Relaxed structures from a DFT study of these cases:
- an O vacancy with added H near the interface of HfO2 on Si(001)
- an O vacancy near the interface of HfO2 on Si(001)

They can include metastable forms and reference structures, such as a clean host or a free molecule. Learned potentials proposed many of the starting structures, and made any amorphous part.

A periodic cell (H5Hf39O90Si104, charge -1), relaxed in HSE06:
238
Lattice="10.8885 0 0 0 10.8885 0 -0.3885 -0.5417 31.6355" pbc="T T T"
O 6.481 9.565 0.067
O 1.35 9.373 0.204
O 1.143 4.12 0.353
Si 7.646 8.403 0.428
Si 0.168 10.49 0.415
Si 5.368 10.717 0.482
Si 2.376 3.07 0.571
Si 5.847 5.021 0.719
Si 10.845 5.196 0.662
Si 2.399 8.235 0.731
Si 7.447 3.21 0.765
Si 1.221 1.321 1.715
Si 9.335 9.499 1.72
Si 6.535 1.367 1.871
Si 3.975 4.132 1.907
Si 6.702 6.814 1.937
Si 3.923 9.52 1.925
Si 9.286 4.056 1.963
Si 1.125 6.758 1.979
Si 8.016 0.006 3.127
Si 2.539 0.031 3.207
Si 10.714 2.623 3.164
Si 10.625 8.168 3.219
Si 5.207 2.693 3.285
Si 2.586 5.456 3.268
Si 8.043 5.493 3.334
Si 5.28 8.14 3.257
Si 1.19 4.035 4.533
Si 1.148 9.535 4.54
Si 6.665 9.539 4.539
Si 3.869 1.345 4.634
Si 9.346 1.325 4.56
Si 6.614 4.081 4.59
Si 3.9 6.818 4.633
Si 9.38 6.828 4.676
Si 5.284 -0.018 5.92
Si 10.688 -0.021 5.935
Si 7.991 2.705 5.916
Si 10.757 5.416 5.933
Si 2.51 8.181 5.93
Si 2.516 2.716 5.958
Si 5.255 5.432 5.963
Si 7.98 8.191 5.956
Si 1.154 1.35 7.289
Si 6.629 1.347 7.294
Si 3.888 4.071 7.32
Si 9.359 4.07 7.265
Si 1.194 6.788 7.313
Si 6.621 6.815 7.29
Si 3.902 9.521 7.27
Si 9.34 9.523 7.325
Si 2.54 -0.006 8.612
Si 10.699 2.718 8.642
Si 8.002 5.445 8.605
Si 5.242 8.154 8.639
Si 7.975 -0.009 8.677
Si 5.262 2.702 8.657
Si 2.544 5.434 8.689
Si 10.698 8.143 8.661
Si 3.872 1.335 10.001
Si 9.349 1.369 10.006
Si 1.163 4.059 10.029
Si 6.646 4.1 9.963
Si 3.921 6.795 10.03
Si 9.337 6.771 10.016
Si 1.199 9.52 9.976
Si 6.584 9.507 10.016
Si 10.741 0.007 11.323
Si 8.001 2.767 11.329
Si 7.927 8.103 11.349
Si 2.546 8.17 11.349
Si 5.208 -0.022 11.372
Si 2.525 2.687 11.38
Si 5.292 5.414 11.361
Si 10.701 5.423 11.394
Si 6.568 1.444 12.607
Si 9.335 9.511 12.568
Si 3.922 4.045 12.698
Si 1.22 6.791 12.702
Si 1.175 1.334 12.776
Si 9.342 4.072 12.778
Si 6.605 6.745 12.79
Si 3.861 9.498 12.776
Si 7.968 0.058 13.79
Si 10.668 8.165 13.937
Si -0.15 2.734 14.142
Si 5.254 2.708 14.104
Si 2.628 5.432 14.053
Si 5.199 8.098 14.123
Si 2.519 -0.022 14.175
Si 7.973 5.384 14.184
Si 6.658 9.611 15.133
Si 9.226 1.325 15.284
Si 9.441 6.787 15.382
Si 1.092 9.43 15.414
Si 3.947 1.314 15.526
Si 1.292 4.111 15.458
Si 6.567 4.04 15.579
Si 3.897 6.728 15.601
Si 8.082 8.356 16.417
Si 1.962 7.62 16.623
Si 10.293 10.599 16.557
Si 5.525 0 16.734
Si 7.659 2.308 16.747
Si 0.313 5.874 16.666
Si 2.876 2.971 16.826
Si 5.104 5.212 17.077
O 9.15 9.487 17.178
O 6.609 1.133 17.273
O 6.93 7.665 17.284
O 3.99 4.021 17.508
H 8.356 2.848 17.937
O 4.986 9.917 17.944
O 10.555 0.406 18.018
H 2.169 8.029 18.028
O 2.26 2.306 18.169
O -0.058 5.409 18.161
O 5.682 5.769 18.498
Hf 5.961 8.029 19.018
Hf 9.208 10.231 19.329
Hf 0.987 1.411 19.441
O 7.73 8.948 19.362
O 1.672 10.317 19.545
O 3.907 7.943 19.567
O 10.549 2.847 19.747
O 8.555 6.145 19.808
Hf 3.679 10.052 19.756
O 8.042 0.891 19.873
O 4.322 1.112 19.864
Hf 10.086 4.863 19.915
O 5.952 3.042 20.029
Hf 3.909 3.211 20.207
O 10.123 8.757 20.307
O 2.487 4.634 20.431
Hf 6.816 4.971 20.444
O 8.48 3.779 20.588
O 5.527 9.777 20.598
O 6.507 7.136 20.72
O 10.482 0.4 20.778
Hf 6.205 0.981 20.768
O 2.086 2.081 20.978
O 4.815 5.081 21.06
Hf 3.344 6.652 21.129
Hf 8.387 7.84 21.152
Hf 9.186 2.03 21.344
O 0.324 5.305 21.481
Hf 0.883 9.615 21.49
O 1.538 7.677 21.563
O 2.957 10.159 21.66
O 7.726 9.808 21.835
O 7.319 1.959 22.182
O 4.033 2.906 22.208
Hf 1.611 3.852 22.224
O 4.428 7.71 22.32
O 9.153 6.348 22.395
O 6.912 4.915 22.488
O 5.273 0.47 22.628
O 10.571 2.864 22.55
Hf 5.747 9.127 22.721
O 10.247 8.729 22.849
Hf 3.232 0.941 22.906
O 3.005 5.471 22.884
Hf 0.17 6.778 22.974
Hf 5.008 4.521 23.203
O 7.443 7.931 23.231
O 1.076 -0.22 23.295
O 9.183 0.751 23.406
O 1.897 2.315 23.561
Hf 8.661 9.701 23.705
O 0.854 5.052 24.035
Hf 7.866 5.987 24.012
Hf 6.909 1.434 24.131
Hf 0.153 1.493 24.078
O 1.634 7.746 24.336
O 6.759 10.31 24.319
O 5.914 3.139 24.38
O 3.347 -0.339 24.537
H 3.865 1.91 24.495
O 5.798 5.942 24.515
O 9.945 6.642 24.826
O 5.063 8.56 24.755
Hf 2.599 6.01 24.924
O 3.712 4.336 24.985
O 8.548 4.391 25.236
Hf 1.672 9.576 25.287
O 0.286 2.856 25.549
O 8.885 9.583 25.705
O 0.747 0.409 25.778
O 5.552 1.147 25.825
O 8.145 1.501 25.793
Hf 10.518 4.782 25.763
O 7.687 7.016 25.843
Hf 4.827 10.201 25.933
Hf 4.38 2.836 26.05
Hf 5.709 7.198 26.092
O 1.432 5.637 26.534
O 3.673 6.82 26.469
Hf 9.439 7.752 26.567
O 0.373 8.704 26.741
O 3.074 9.462 26.818
Hf 7.81 3.235 26.906
O 5.88 3.955 26.944
O 6.259 9.121 27.061
Hf 8.055 -0.156 27.334
O 2.651 2.625 27.301
Hf 0.521 1.796 27.353
O 9.819 3.365 27.376
O 9.94 5.969 27.512
O 9.878 0.458 27.874
O 4.512 0.284 27.998
O 7.213 1.645 28.112
Hf 2.377 6.618 28.11
O 6.134 6.652 28.1
O 8.952 8.869 28.216
O 1.47 0.179 28.56
O 7.84 4.301 28.729
O 3.722 5.236 28.672
Hf -0.032 9.686 28.702
Hf 3.152 9.892 28.827
Hf 5.85 4.788 28.895
Hf 10.183 4.599 29.011
O 1.67 8.407 29.005
O 0.628 2.948 29.052
Hf 2.628 3.535 29.125
O 4.816 2.903 29.16
O 1.268 5.317 29.183
Hf 6.385 8.404 29.153
O 6.977 10.351 29.197
Hf 5.69 1.102 29.311
O 4.414 8.407 29.273
O 7.515 7.4 30.544
O 10.237 10.233 30.533
O 4.46 -0.054 30.697
O 2.703 2.389 30.775
O 5.437 5.01 30.835
O 9.797 5.092 30.901
H 7.355 2.311 30.953
H 2.673 7.016 31.222
